Relaxed crystal structures

Na2Ni7O14 (P-1), relaxed in r2SCAN+U:
{"group": "P-1", "cell": {"a": 7.084, "b": 7.101, "c": 12.564, "alpha": 92.07, "beta": 105.44, "gamma": 116.42}, "sites": [["Na", "2i", 0.1584, 0.4854, 0.1652], ["Na", "2i", 0.1729, 0.9989, 0.6643], ["Ni", "2i", 0.003, 0.2568, 0.7518], ["Ni", "2i", 0.1433, 0.6692, 0.4617], ["Ni", "2i", 0.1452, 0.181, 0.9649], ["Ni", "2i", 0.2854, 0.1044, 0.1788], ["Ni", "2i", 0.2873, 0.5974, 0.6754], ["Ni", "2i", 0.4258, 0.0399, 0.3944], ["Ni", "2i", 0.4278, 0.5349, 0.8921], ["O", "2i", 0.0344, 0.1148, 0.0857], ["O", "2i", 0.0481, 0.6251, 0.5879], ["O", "2i", 0.0877, 0.7822, 0.1224], ["O", "2i", 0.1009, 0.3029, 0.6269], ["O", "2i", 0.1671, 0.0343, 0.2979], ["O", "2i", 0.1841, 0.551, 0.8011], ["O", "2i", 0.2313, 0.7109, 0.3343], ["O", "2i", 0.2496, 0.2379, 0.8426], ["O", "2i", 0.3148, 0.9587, 0.5139], ["O", "2i", 0.3229, 0.4753, 0.0176], ["O", "2i", 0.3751, 0.6352, 0.5494], ["O", "2i", 0.3955, 0.1727, 0.0582], ["O", "2i", 0.458, 0.8895, 0.7238], ["O", "2i", 0.4783, 0.4318, 0.2316]]}

Na2Ni3O7 (P63/m), relaxed in r2SCAN+U:
{"group": "P6_3/m", "cell": {"a": 7.359, "c": 10.958}, "sites": [["Na", "2a", 0, 0, 0.25], ["Na", "6h", 0.4166, 0.4684, 0.25], ["Ni", "12i", 0.4235, 0.282, -0.0011], ["O", "12i", 0.2081, 0.259, 0.0934], ["O", "12i", 0.4723, 0.0963, 0.087], ["O", "4f", "1/3", "2/3", 0.0927]]}

NiGa2O4 (P21/m), relaxed in r2SCAN+U:
{"group": "P2_1/m", "cell": {"a": 16.487, "b": 3.018, "c": 5.808, "beta": 100.2}, "sites": [["Ga", "2e", 0.0664, 0.75, 0.175], ["Ga", "2e", 0.1182, 0.25, 0.6849], ["Ga", "2e", 0.2496, 0.25, 0.2497], ["Ga", "2e", 0.3032, 0.75, 0.7784], ["Ni", "2e", 0.4347, 0.25, 0.582], ["Ni", "2e", 0.4362, 0.25, 0.1013], ["O", "2e", 0.0568, 0.25, 0.9267], ["O", "2e", 0.0626, 0.25, 0.3816], ["O", "2e", 0.1856, 0.75, 0.2138], ["O", "2e", 0.1827, 0.75, 0.7212], ["O", "2e", 0.3076, 0.25, 0.553], ["O", "2e", 0.309, 0.25, 0.0075], ["O", "2e", 0.427, 0.75, 0.8411], ["O", "2e", 0.4416, 0.75, 0.3405]]}

Ni4GeO6 (Pmma), relaxed in r2SCAN+U:
{"group": "Pmma", "cell": {"a": 5.847, "b": 2.979, "c": 12.468}, "sites": [["Ge", "2e", 0.25, 0, 0.0944], ["Ni", "2f", 0.25, 0.5, 0.8396], ["Ni", "4i", 0.0078, 0, 0.3329], ["Ni", "2f", 0.25, 0.5, 0.5021], ["O", "2f", 0.25, 0.5, 0.0129], ["O", "4i", 0.9914, 0, 0.1631], ["O", "2f", 0.25, 0.5, 0.3388], ["O", "2f", 0.25, 0.5, 0.6749], ["O", "2c", 0, 0, 0.5]]}

Ni4GeO6 (Pmma), relaxed in HSE06:
{"group": "Pmma", "cell": {"a": 5.836, "b": 2.976, "c": 12.484}, "sites": [["Ge", "2e", 0.25, 0, 0.0951], ["Ni", "2f", 0.25, 0.5, 0.8389], ["Ni", "4i", 0.008, 0, 0.3333], ["Ni", "2f", 0.25, 0.5, 0.502], ["O", "2f", 0.25, 0.5, 0.0143], ["O", "4i", 0.9914, 0, 0.1635], ["O", "2f", 0.25, 0.5, 0.3395], ["O", "2f", 0.25, 0.5, 0.6749], ["O", "2c", 0, 0, 0.5]]}

Ni5SiO7 (C2/m), relaxed in r2SCAN+U:
{"group": "C2/m", "cell": {"a": 29.085, "b": 2.925, "c": 5.803, "beta": 95.8}, "sites": [["Si", "4i", 0.0393, 0, 0.2699], ["Ni", "4i", 0.066, 0.5, 0.7835], ["Ni", "4i", 0.1406, 0, 0.0788], ["Ni", "4i", 0.1406, 0, 0.5633], ["Ni", "4i", 0.2141, 0.5, 0.3569], ["Ni", "4i", 0.2131, 0.5, 0.8573], ["O", "4i", 0.0091, 0.5, 0.2546], ["O", "4i", 0.0662, 0, 0.0387], ["O", "4i", 0.0662, 0, 0.5284], ["O", "4i", 0.1442, 0.5, 0.3228], ["O", "4i", 0.1365, 0.5, 0.8189], ["O", "4i", 0.2135, 0, 0.1032], ["O", "4i", 0.2133, 0, 0.6108]]}

Ni4SiO6 (Pmma), relaxed in r2SCAN+U:
{"group": "Pmma", "cell": {"a": 5.782, "b": 2.917, "c": 12.39}, "sites": [["Si", "2e", 0.25, 0, 0.0919], ["Ni", "2f", 0.25, 0.5, 0.8453], ["Ni", "4i", 0.0081, 0, 0.3295], ["Ni", "2f", 0.25, 0.5, 0.5024], ["O", "2f", 0.25, 0.5, 0.0212], ["O", "4i", 0.0052, 0, 0.1554], ["O", "2f", 0.25, 0.5, 0.3384], ["O", "2f", 0.25, 0.5, 0.6806], ["O", "2c", 0, 0, 0.5]]}

Ni3SiO5 (C2/m), relaxed in r2SCAN+U:
{"group": "C2/m", "cell": {"a": 20.859, "b": 2.906, "c": 5.752, "beta": 97.86}, "sites": [["Si", "4i", 0.0552, 0, 0.2774], ["Ni", "4i", 0.0935, 0.5, 0.7974], ["Ni", "4i", 0.1992, 0, 0.1048], ["Ni", "4i", 0.1977, 0, 0.5893], ["O", "4i", 0.0126, 0.5, 0.2559], ["O", "4i", 0.094, 0, 0.0523], ["O", "4i", 0.0935, 0, 0.5415], ["O", "4i", 0.2045, 0.5, 0.3461], ["O", "4i", 0.1924, 0.5, 0.8481]]}

Ni4GeO6 (P-3m1), relaxed in r2SCAN+U:
{"group": "P-3m1", "cell": {"a": 5.886, "c": 14.343}, "sites": [["Ni", "1a", 0, 0, 0], ["Ni", "6i", 0.8307, 0.1693, 0.1624], ["Ni", "6i", 0.1662, 0.8338, 0.3315], ["Ni", "3f", 0.5, 0, 0.5], ["Ge", "2d", "1/3", "2/3", 0.0448], ["Ge", "2d", "2/3", "1/3", 0.3322], ["O", "2d", "2/3", "1/3", 0.0794], ["O", "6i", 0.1673, 0.8327, 0.0834], ["O", "2c", 0, 0, 0.2464], ["O", "6i", 0.515, 0.485, 0.2556], ["O", "2d", "1/3", "2/3", 0.4159], ["O", "6i", 0.8185, 0.1815, 0.4083]]}

Ni4GeO6 (C2/m), relaxed in r2SCAN+U:
{"group": "C2/m", "cell": {"a": 5.174, "b": 8.656, "c": 5.07, "beta": 109.76}, "sites": [["Ge", "2b", 0, 0.5, 0], ["Ni", "4g", 0, 0.1612, 0], ["Ni", "4h", 0, 0.3265, 0.5], ["O", "4i", 0.2827, 0, 0.2276], ["O", "8j", 0.2228, 0.3363, 0.2296]]}

Ni10Ge3O16 (R-3m), relaxed in r2SCAN+U:
{"group": "R-3m", "cell": {"a": 5.876, "c": 28.588}, "sites": [["Ni", "3a", 0, 0, 0], ["Ni", "18h", 0.1692, 0.8308, 0.0816], ["Ni", "9d", 0.5, 0, 0.5], ["Ge", "3b", 0, 0, 0.5], ["Ge", "6c", 0, 0, 0.3109], ["O", "6c", 0, 0, 0.3732], ["O", "18h", 0.8328, 0.1672, 0.0419], ["O", "6c", 0, 0, 0.1238], ["O", "18h", 0.4852, 0.5148, 0.1284]]}

Ni5SiO7 (R3m), relaxed in r2SCAN+U:
{"group": "R3m", "cell": {"a": 5.835, "c": 49.64}, "sites": [["Ni", "3a", 0, 0, 0], ["Ni", "9b", 0.1707, 0.8293, 0.0455], ["Ni", "9b", 0.8338, 0.1662, 0.0938], ["Ni", "9b", 0.5012, 0.4988, 0.1423], ["Ni", "3a", "2/3", "1/3", 0.191], ["Ni", "9b", 0.1631, 0.8369, 0.189], ["Ni", "9b", 0.8353, 0.1647, 0.2399], ["Ni", "9b", 0.4959, 0.5041, 0.288], ["Si", "3a", "2/3", "1/3", 0.0126], ["Si", "3a", "1/3", "2/3", 0.9873], ["Si", "3a", "1/3", "2/3", 0.0942], ["Si", "3a", "1/3", "2/3", 0.2388], ["O", "3a", "1/3", "2/3", 0.0204], ["O", "9b", 0.8232, 0.1768, 0.0227], ["O", "3a", 0, 0, 0.0687], ["O", "9b", 0.4783, 0.5217, 0.0729], ["O", "3a", "2/3", "1/3", 0.1178], ["O", "9b", 0.1879, 0.8121, 0.1147], ["O", "3a", "1/3", "2/3", 0.1664], ["O", "9b", 0.8248, 0.1752, 0.1681], ["O", "3a", 0, 0, 0.2155], ["O", "9b", 0.4819, 0.5181, 0.2179], ["O", "3a", "2/3", "1/3", 0.2642], ["O", "9b", 0.1893, 0.8107, 0.2598], ["O", "3a", "2/3", "1/3", 0.9791], ["O", "9b", 0.1772, 0.8228, 0.9766]]}

Ni6SiO8 (Fm-3m), relaxed in r2SCAN+U:
{"group": "Fm-3m", "cell": {"a": 8.282}, "sites": [["Si", "4a", 0, 0, 0], ["Ni", "24d", 0, 0.25, 0.25], ["O", "8c", 0.25, 0.25, 0.25], ["O", "24e", 0.2175, 0, 0]]}
